Relaxed structures: Im-3m Cs(110) on F-43m AlP(110)

3 cells of Cs(110) on 4 of AlP(110), with [1-1-1] along [001]; the film is strained by +2.4% and +2.4% in the plane and −1.5% along its normal. The learned potential PET-MAD placed the film on the substrate, for up to three pairs of terminations. DFT then relaxed up to 6 Å on each side of the interface, with the rest of the substrate held and the rest of the film rigid, and the same atoms of each slab alone.

The interface (Al40Cs9P40), relaxed in r2SCAN+rVV10:
89
Lattice="0 5.4636 0 -15.4534 0 0 0 0 43.2" pbc="T T F"
P -11.595 1.223 7.404
P -7.732 1.223 7.404
P -3.868 1.223 7.404
P -0.005 1.223 7.404
Al -13.526 2.326 8.012
Al -9.663 2.326 8.012
Al -5.799 2.326 8.012
Al -1.936 2.326 8.012
Al -11.591 0.003 9.427
Al -7.728 0.003 9.427
Al -3.864 0.003 9.427
Al -0.001 0.003 9.427
P -13.524 4.099 9.521
P -9.66 4.099 9.521
P -5.797 4.099 9.521
P -1.934 4.099 9.521
P -11.59 1.342 11.42
P -7.727 1.342 11.42
P -3.863 1.342 11.42
P 0 1.342 11.42
Al -13.52 2.717 11.459
Al -9.657 2.717 11.459
Al -5.794 2.717 11.459
Al -1.93 2.717 11.459
Al -11.59 0 13.367
Al -7.727 0 13.367
Al -3.863 0 13.367
Al 0 0 13.367
P -13.522 4.098 13.367
P -9.658 4.098 13.367
P -5.795 4.098 13.367
P -1.932 4.098 13.367
P -11.59 1.366 15.298
P -7.727 1.366 15.298
P -3.863 1.366 15.298
P 0 1.366 15.298
Al -13.522 2.732 15.298
Al -9.658 2.732 15.298
Al -5.795 2.732 15.298
Al -1.932 2.732 15.298
Al -11.59 0 17.23
Al -7.727 0 17.23
Al -3.863 0 17.23
Al 0 0 17.23
P -13.522 4.098 17.23
P -9.658 4.098 17.23
P -5.795 4.098 17.23
P -1.932 4.098 17.23
P -11.59 1.366 19.162
P -7.727 1.366 19.162
P -3.863 1.366 19.162
P 0 1.366 19.162
Al -13.522 2.732 19.162
Al -9.658 2.732 19.162
Al -5.795 2.732 19.162
Al -1.932 2.732 19.162
P -13.522 4.072 21.126
P -9.654 4.085 21.112
P -5.8 4.085 21.113
P -1.93 4.072 21.127
Al -11.593 5.448 21.079
Al -7.727 5.45 21.059
Al -3.861 5.448 21.081
Al 0.001 5.444 21.081
P -11.594 1.367 23.029
P -7.727 1.393 22.983
P -3.859 1.365 23.032
P 0.001 1.328 23.057
Al -13.533 2.737 23.123
Al -1.919 2.734 23.122
Al -9.672 2.759 23.09
Al -5.781 2.761 23.092
Al -11.606 4.791 24.145
Al -3.848 4.778 24.132
Al 0 4.732 24.171
Al -7.728 5.054 24.417
P -9.641 4.012 25.139
P -5.814 4.017 25.141
P -13.499 3.971 25.229
P -1.952 3.968 25.228
Cs -15.421 1.538 26.928
Cs -4.385 1.49 26.938
Cs -10.985 1.452 26.996
Cs -2.568 0.416 31.51
Cs -7.719 2.237 31.51
Cs -12.87 4.058 31.51
Cs -10.294 0.414 35.796
Cs -15.445 2.236 35.796
Cs -5.142 4.057 35.796

The strained slab of Im-3m Cs(110) alone (Cs9), relaxed in r2SCAN+rVV10:
9
Lattice="0 5.4636 0 -15.4534 0 0 0 0 21.6" pbc="T T F"
Cs -10.26 0.482 6.511
Cs -15.412 2.303 6.511
Cs -5.109 4.124 6.511
Cs -2.534 0.482 10.803
Cs -7.685 2.303 10.803
Cs -12.836 4.124 10.803
Cs -10.259 0.48 15.089
Cs -15.41 2.301 15.089
Cs -5.108 4.123 15.089
